Relaxed structures: P21/m PbTi3O7(001) on Fd-3m Si(111)

1 cell of PbTi3O7(001) on 2 of Si(111), with [010] along [10-1]; the film is strained by +1.0% and +0.9% in the plane and −0.7% along its normal. The learned potential PET-MAD placed the film on the substrate, for up to three pairs of terminations. DFT then relaxed up to 6 Å on each side of the interface, with the rest of the substrate held and the rest of the film rigid, and the same atoms of each slab alone.

The interface (2 H, 28 O, 4 Pb, 32 Si and 12 Ti atoms), relaxed in r2SCAN+rVV10:
78
Lattice="3.8403 0 0 0 6.6516 0 0 0 60.48" pbc="T T F"
H 0.012 0.006 7.052
H 1.932 3.332 7.052
Si 0.009 0.004 8.545
Si 1.929 3.33 8.545
Si 1.928 1.111 9.302
Si 0.008 4.437 9.302
Si 1.929 1.112 11.65
Si 0.009 4.438 11.65
Si 0.01 2.22 12.43
Si 1.93 5.546 12.43
Si 0 2.217 14.777
Si 1.92 5.543 14.777
Si 0 0 15.561
Si 1.92 3.326 15.561
Si 0 0 17.912
Si 1.92 3.326 17.912
Si 1.92 1.109 18.696
Si 0 4.434 18.696
Si 1.92 1.109 21.048
Si 0 4.434 21.048
Si 0 2.217 21.832
Si 1.92 5.543 21.832
Si 0 2.217 24.183
Si 1.92 5.543 24.183
Si 0 0 24.967
Si 1.92 3.326 24.967
Si 3.838 0.014 27.316
Si 1.918 3.318 27.332
Si 1.918 1.096 28.136
Si 3.838 4.455 28.082
Si 3.837 4.506 30.425
Si 1.918 1.166 30.506
Si 3.838 2.333 31.248
Si 1.916 5.561 31.276
O 1.915 5.402 32.942
Pb 3.834 1.18 33.747
Ti 1.914 4.318 34.473
O 1.914 2.479 34.632
O 3.834 4.543 34.766
O 1.914 5.102 36.242
O 3.834 0.43 36.314
Ti 3.834 5.309 36.627
Pb 1.914 1.704 37.062
O 3.834 3.397 37.372
O 3.833 5.584 38.587
Ti 3.834 3.616 39.173
O 3.832 1.671 39.409
O 1.913 3.693 39.565
Ti 3.832 0.058 40.118
O 1.913 6.459 40.572
O 3.833 4.56 41.041
Ti 1.914 4.309 41.49
O 3.833 0.673 42.045
O 1.914 2.695 42.197
Ti 1.911 0.752 42.438
O 1.912 5.418 43.052
O 1.912 1.011 44.235
Pb 3.836 2.734 44.485
Ti 1.914 5.774 45.012
O 3.833 6.004 45.292
O 1.913 3.995 45.485
O 3.833 1.912 46.668
O 1.913 6.558 46.863
Ti 3.834 0.133 47.14
Pb 1.915 3.173 47.67
O 3.832 4.897 47.919
O 3.832 0.444 49.091
Ti 3.833 5.142 49.742
O 3.833 3.197 49.851
O 1.913 5.153 50.188
Ti 3.831 1.6 50.561
O 1.912 1.449 50.951
O 3.833 5.992 51.625
Ti 1.916 5.669 52.18
O 3.833 2.181 52.443
Ti 1.91 2.118 52.722
O 1.913 4.089 52.957
O 1.913 0.464 53.431

The strained slab of P21/m PbTi3O7(001) alone (28 O, 4 Pb and 12 Ti atoms), relaxed in r2SCAN+rVV10:
44
Lattice="3.8403 0 0 0 6.6516 0 0 0 33.6" pbc="T T F"
O 1.913 5.709 6.787
Pb 3.833 0.478 7.043
O 1.913 2.501 7.97
Ti 1.913 4.323 8.001
O 3.833 4.539 8.249
O 3.832 0.385 9.366
O 1.912 5.066 9.796
Ti 3.835 5.293 10.062
Pb 1.915 1.739 10.185
O 3.832 3.389 10.764
O 3.833 5.62 11.954
Ti 3.834 3.624 12.566
O 3.832 1.679 12.802
O 1.912 3.7 12.958
Ti 3.831 0.066 13.511
O 1.912 6.467 13.965
O 3.832 4.568 14.434
Ti 1.913 4.316 14.883
O 3.832 0.681 15.438
O 1.913 2.703 15.589
Ti 1.91 0.76 15.831
O 1.911 5.426 16.445
O 1.911 1.018 17.628
Pb 3.835 2.741 17.878
Ti 1.913 5.782 18.405
O 3.832 6.012 18.685
O 1.912 4.002 18.878
O 3.832 1.92 20.061
O 1.912 6.566 20.256
Ti 3.833 0.14 20.532
Pb 1.914 3.181 21.063
O 3.831 4.905 21.312
O 3.832 0.451 22.484
Ti 3.833 5.149 23.135
O 3.832 3.205 23.244
O 1.912 5.161 23.581
Ti 3.831 1.608 23.953
O 1.912 1.456 24.343
O 3.832 6 25.018
Ti 1.915 5.677 25.573
O 3.832 2.188 25.836
Ti 1.909 2.125 26.115
O 1.913 4.097 26.35
O 1.912 0.472 26.823

The interface (2 H, 28 O, 4 Pb, 32 Si and 12 Ti atoms), relaxed in r2SCAN+rVV10:
78
Lattice="3.8403 0 0 0 6.6516 0 0 0 60.48" pbc="T T F"
H 0.012 0.006 7.2
H 1.932 3.332 7.2
Si 0.009 0.004 8.694
Si 1.929 3.33 8.694
Si 1.928 1.111 9.45
Si 0.008 4.437 9.45
Si 1.929 1.112 11.799
Si 0.009 4.438 11.799
Si 0.01 2.22 12.578
Si 1.93 5.546 12.578
Si 0 2.217 14.925
Si 1.92 5.543 14.925
Si 0 0 15.709
Si 1.92 3.326 15.709
Si 0 0 18.061
Si 1.92 3.326 18.061
Si 1.92 1.109 18.845
Si 0 4.434 18.845
Si 1.92 1.109 21.196
Si 0 4.434 21.196
Si 0 2.217 21.98
Si 1.92 5.543 21.98
Si 0 2.217 24.332
Si 1.92 5.543 24.332
Si 0 0 25.116
Si 1.92 3.326 25.116
Si 1.95 3.35 27.488
Si 3.808 6.624 27.456
Si 1.878 1.107 28.166
Si 0.042 4.437 28.346
Si 1.793 1.094 30.481
Si 0.089 4.396 30.753
Si 3.7 2.123 31.374
Si 2.05 5.62 31.437
O 2.362 6.059 33.056
Ti 2.632 1.482 33.716
O 2.498 3.32 33.899
O 0.642 1.284 34.171
Ti 2.508 4.94 34.663
O 0.587 5.168 35.091
O 2.553 0.365 35.54
Ti 0.616 0.651 36.01
O 2.512 4.279 36.547
O 0.602 2.27 36.728
Ti 0.595 4.218 36.969
O 0.615 6.167 37.583
O 0.597 3.934 38.756
Pb 2.521 2.211 39.006
Ti 0.599 5.822 39.532
O 2.518 5.592 39.813
O 0.598 0.95 40.005
O 2.518 3.032 41.189
O 0.598 5.038 41.384
Ti 2.519 4.812 41.66
Pb 0.6 1.772 42.19
O 2.517 0.048 42.439
O 2.519 4.457 43.623
Ti 2.519 6.44 44.237
O 2.517 1.733 44.473
O 0.598 6.363 44.629
Ti 2.517 3.346 45.182
O 0.598 3.597 45.636
O 2.518 5.496 46.104
Ti 0.599 5.747 46.553
O 2.518 2.731 47.108
O 0.599 0.709 47.26
Ti 0.596 2.652 47.501
O 0.593 4.652 48.107
O 0.593 2.419 49.297
Pb 2.521 0.764 49.89
Ti 0.596 4.327 49.999
O 2.515 4.103 50.264
O 0.594 6.071 50.697
O 0.594 3.561 51.803
O 2.518 1.533 52.103
Ti 2.513 3.354 52.065
Pb 0.59 6.15 53.021
O 2.515 4.715 53.29

The strained slab of P21/m PbTi3O7(001) alone (28 O, 4 Pb and 12 Ti atoms), relaxed in r2SCAN+rVV10:
44
Lattice="3.8403 0 0 0 6.6516 0 0 0 33.6" pbc="T T F"
O 2.504 6.141 6.767
O 2.505 3.139 7.253
Ti 2.503 1.149 7.459
O 0.584 1.217 7.741
Ti 2.505 4.712 8.026
O 0.584 5.051 8.588
O 2.504 0.502 9.233
Ti 0.584 0.65 9.632
O 2.504 4.209 10.012
O 0.584 2.247 10.338
Ti 0.588 4.2 10.464
O 0.585 6.144 11.108
O 0.585 3.938 12.289
Pb 2.509 2.216 12.539
Ti 0.587 5.827 13.065
O 2.506 5.596 13.345
O 0.586 0.955 13.538
O 2.506 3.037 14.722
O 0.586 5.043 14.916
Ti 2.507 4.816 15.193
Pb 0.588 1.776 15.723
O 2.504 0.052 15.972
O 2.507 4.462 17.156
Ti 2.507 6.444 17.77
O 2.505 1.738 18.006
O 0.586 6.368 18.161
Ti 2.505 3.351 18.715
O 0.586 3.601 19.168
O 2.506 5.5 19.637
Ti 0.587 5.752 20.086
O 2.506 2.735 20.641
O 0.587 0.714 20.793
Ti 0.584 2.657 21.034
O 0.581 4.656 21.64
O 0.581 2.424 22.829
Pb 2.509 0.769 23.423
Ti 0.584 4.331 23.532
O 2.503 4.108 23.797
O 0.582 6.075 24.23
O 0.582 3.565 25.335
O 2.506 1.538 25.636
Ti 2.501 3.359 25.598
Pb 0.578 6.154 26.553
O 2.503 4.72 26.823
